Relaxed structures: Fm-3m Al(111) on R-3 MgPSe3(0001)

16 cells of Al(111) on 3 of MgPSe3(0001), with [1-10] along [10-10]; the film is strained by −1.6% and −1.6% in the plane and +1.5% along its normal. The learned potential PET-MAD placed the film on the substrate, for up to three pairs of terminations. DFT then relaxed up to 6 Å on each side of the interface, with the rest of the substrate held and the rest of the film rigid, and the same atoms of each slab alone.

The interface (Al96Mg18P18Se54), relaxed in r2SCAN+rVV10:
186
Lattice="0 11.0709 0 -9.5877 -5.5354 0 0 0 44.8" pbc="T T F"
Se -8.503 -3.698 6.734
Se -5.344 -1.861 6.735
Se -8.533 0.018 6.735
Se -2.141 0.018 6.735
Se -5.307 1.837 6.734
Se -8.54 3.675 6.735
Se -2.148 3.675 6.735
Se -5.337 5.553 6.735
Se -2.111 7.373 6.734
P -6.393 -3.691 7.337
P -3.197 1.844 7.337
P -0.001 7.38 7.337
Mg -3.2 -1.844 8.441
Mg -6.395 3.691 8.441
Mg -0.004 3.691 8.441
Mg -6.395 0.001 8.459
Mg -0.004 0.001 8.459
Mg -3.2 5.537 8.459
P -6.393 -3.688 9.551
P -3.197 1.847 9.551
P -0.001 7.382 9.551
Se -7.456 -1.867 10.156
Se -4.244 0.017 10.156
Se -7.48 1.856 10.159
Se -1.088 1.856 10.159
Se -4.26 3.669 10.156
Se -7.44 5.552 10.156
Se -1.048 5.552 10.156
Se -4.284 7.391 10.159
Se -1.065 9.204 10.156
Se -8.553 -3.698 13.443
Se -5.318 -1.815 13.443
Se -8.501 -0.022 13.443
Se -2.109 -0.022 13.443
Se -5.357 1.837 13.443
Se -8.514 3.72 13.443
Se -2.122 3.72 13.443
Se -5.305 5.513 13.443
Se -2.161 7.373 13.443
P -6.392 0 14.047
P 0 0 14.047
P -3.196 5.535 14.047
Mg -6.392 -3.69 15.13
Mg -3.196 1.845 15.13
Mg 0 7.381 15.13
Mg -3.196 -1.845 15.18
Mg -6.392 3.69 15.18
Mg 0 3.69 15.18
P -6.392 0 16.263
P 0 0 16.263
P -3.196 5.535 16.263
Se -7.427 -1.837 16.866
Se -4.283 0.022 16.866
Se -7.465 1.815 16.866
Se -1.073 1.815 16.866
Se -4.231 3.698 16.866
Se -7.479 5.558 16.866
Se -1.087 5.558 16.866
Se -4.269 7.351 16.866
Se -1.035 9.234 16.866
Se -5.366 5.536 20.042
Se -8.562 -3.688 20.097
Se -5.213 -1.847 20.135
Se -5.351 1.898 20.08
Se -2.137 3.648 20.095
Se -8.497 3.666 20.088
Se -2.195 7.509 20.148
Se -8.564 -0.005 20.203
Se -2.191 -0.048 20.256
P -0.042 3.648 20.712
P -6.398 3.714 20.743
P -3.206 -1.823 21.238
Mg -6.341 -3.62 21.65
Mg -3.198 5.627 21.619
Mg -6.345 -0.115 21.656
Mg -0.158 7.378 21.712
Mg -3.258 1.79 21.806
Mg -0.05 10.998 21.783
P -6.491 3.557 22.937
P -0.064 3.62 22.931
Se -4.296 3.889 23.384
Se -7.329 5.618 23.372
Se -7.512 -1.959 23.485
Se -4.647 0.365 23.537
Se -1.196 5.438 23.477
Se -0.649 9.123 23.545
Se -1.106 1.787 23.561
Se -4.29 7.399 23.648
Se -7.92 1.175 24.805
P -3.302 -1.866 24.886
Al -4.718 1.093 25.903
Al -0.005 9.451 25.902
Al -4.679 3.909 25.999
Al -7.175 5.35 25.99
Al -4.749 6.677 26.034
Al -7.21 -3.034 26.443
Al -9.557 -4.427 26.495
Al -2.334 -0.212 26.546
Al -2.382 2.498 26.52
Al -7.039 2.704 26.489
Al -2.346 5.232 26.474
Al -4.892 -1.634 26.611
Al -7.136 -0.312 26.57
Al -0.025 6.652 26.565
Al -2.288 7.944 26.611
Al -9.575 -1.672 26.661
Al -3.955 -0.235 28.829
Al -6.337 1.156 28.767
Al -3.977 2.529 28.806
Al -8.751 2.55 28.761
Al -6.343 3.935 28.819
Al -8.743 5.28 28.8
Al -3.987 5.289 28.774
Al -6.349 6.653 28.768
Al -3.979 8.028 28.821
Al -1.56 9.452 28.831
Al -8.74 -3.028 28.876
Al -6.362 -1.651 28.92
Al -8.735 -0.215 28.854
Al -1.564 1.136 28.86
Al -1.58 3.911 28.882
Al -1.579 6.661 28.92
Al -7.947 -4.383 31.166
Al -5.55 -2.999 31.166
Al -7.947 -1.615 31.166
Al -3.153 -1.615 31.166
Al -5.55 -0.231 31.166
Al -0.756 -0.231 31.166
Al -7.947 1.153 31.166
Al -3.153 1.153 31.166
Al -5.55 2.536 31.166
Al -0.756 2.537 31.166
Al -7.947 3.92 31.166
Al -3.153 3.92 31.166
Al -5.55 5.304 31.166
Al -0.756 5.304 31.166
Al -3.153 6.688 31.166
Al -0.756 8.072 31.166
Al -9.545 -4.383 33.496
Al -7.148 -2.999 33.496
Al -9.545 -1.615 33.496
Al -4.751 -1.615 33.496
Al -7.148 -0.231 33.496
Al -2.354 -0.231 33.496
Al -9.545 1.153 33.496
Al -4.751 1.153 33.496
Al -7.148 2.537 33.496
Al -2.354 2.537 33.496
Al -9.545 3.92 33.496
Al -4.751 3.92 33.496
Al -7.148 5.304 33.496
Al -2.354 5.304 33.496
Al -4.751 6.688 33.496
Al -2.354 8.072 33.496
Al -8.743 -3.001 35.82
Al -6.346 -1.617 35.82
Al -8.743 -0.233 35.82
Al -3.949 -0.233 35.82
Al -6.346 1.151 35.82
Al -1.552 1.151 35.82
Al -8.743 2.534 35.82
Al -3.949 2.535 35.82
Al -6.346 3.918 35.82
Al -1.552 3.918 35.82
Al -8.743 5.302 35.82
Al -3.949 5.302 35.82
Al -6.346 6.686 35.82
Al -1.552 6.686 35.82
Al -3.949 8.07 35.82
Al -1.552 9.454 35.82
Al -7.949 -4.381 38.161
Al -5.552 -2.998 38.161
Al -7.949 -1.614 38.161
Al -3.155 -1.614 38.161
Al -5.552 -0.23 38.161
Al -0.758 -0.23 38.161
Al -7.949 1.154 38.161
Al -3.155 1.154 38.161
Al -5.552 2.538 38.161
Al -0.758 2.538 38.161
Al -7.949 3.922 38.161
Al -3.155 3.922 38.161
Al -5.552 5.306 38.161
Al -0.758 5.305 38.161
Al -3.155 6.689 38.161
Al -0.758 8.073 38.161

The strained slab of Fm-3m Al(111) alone (Al96), relaxed in r2SCAN+rVV10:
96
Lattice="0 11.0709 0 -9.5877 -5.5354 0 0 0 25.6" pbc="T T F"
Al -9.554 -4.379 6.97
Al -7.157 -2.995 6.97
Al -9.554 -1.611 6.97
Al -4.76 -1.611 6.97
Al -7.157 -0.227 6.97
Al -2.363 -0.227 6.97
Al -9.554 1.157 6.97
Al -4.76 1.157 6.97
Al -7.157 2.541 6.97
Al -2.363 2.541 6.97
Al -9.554 3.924 6.97
Al -4.76 3.924 6.97
Al -7.157 5.308 6.97
Al -2.363 5.308 6.97
Al -4.76 6.692 6.97
Al -2.363 8.076 6.97
Al -8.755 -2.988 9.311
Al -6.359 -1.604 9.311
Al -8.755 -0.22 9.311
Al -3.962 -0.22 9.311
Al -6.359 1.164 9.311
Al -1.565 1.164 9.311
Al -8.755 2.547 9.311
Al -3.962 2.547 9.311
Al -6.359 3.931 9.311
Al -1.565 3.931 9.311
Al -8.755 5.315 9.311
Al -3.962 5.315 9.311
Al -6.359 6.699 9.311
Al -1.565 6.699 9.311
Al -3.962 8.083 9.311
Al -1.565 9.467 9.311
Al -7.962 -4.367 11.635
Al -5.565 -2.984 11.635
Al -7.962 -1.6 11.635
Al -3.168 -1.6 11.635
Al -5.565 -0.216 11.635
Al -0.771 -0.216 11.635
Al -7.962 1.168 11.635
Al -3.168 1.168 11.635
Al -5.565 2.552 11.635
Al -0.771 2.552 11.635
Al -7.962 3.936 11.635
Al -3.168 3.936 11.635
Al -5.565 5.32 11.635
Al -0.771 5.32 11.635
Al -3.168 6.703 11.635
Al -0.771 8.087 11.635
Al -9.56 -4.367 13.965
Al -7.163 -2.984 13.965
Al -9.56 -1.6 13.965
Al -4.766 -1.6 13.965
Al -7.163 -0.216 13.965
Al -2.369 -0.216 13.965
Al -9.56 1.168 13.965
Al -4.766 1.168 13.965
Al -7.163 2.552 13.965
Al -2.369 2.552 13.965
Al -9.56 3.936 13.965
Al -4.766 3.936 13.965
Al -7.163 5.32 13.965
Al -2.369 5.32 13.965
Al -4.766 6.703 13.965
Al -2.369 8.087 13.965
Al -8.758 -2.986 16.289
Al -6.361 -1.602 16.289
Al -8.758 -0.218 16.289
Al -3.964 -0.218 16.289
Al -6.361 1.166 16.289
Al -1.567 1.166 16.289
Al -8.758 2.55 16.289
Al -3.964 2.55 16.289
Al -6.361 3.934 16.289
Al -1.567 3.934 16.289
Al -8.758 5.318 16.289
Al -3.964 5.318 16.289
Al -6.361 6.701 16.289
Al -1.567 6.701 16.289
Al -3.964 8.085 16.289
Al -1.567 9.469 16.289
Al -7.964 -4.366 18.63
Al -5.567 -2.982 18.63
Al -7.964 -1.598 18.63
Al -3.17 -1.598 18.63
Al -5.567 -0.215 18.63
Al -0.773 -0.215 18.63
Al -7.964 1.169 18.63
Al -3.17 1.169 18.63
Al -5.567 2.553 18.63
Al -0.773 2.553 18.63
Al -7.964 3.937 18.63
Al -3.17 3.937 18.63
Al -5.567 5.321 18.63
Al -0.773 5.321 18.63
Al -3.17 6.705 18.63
Al -0.773 8.088 18.63
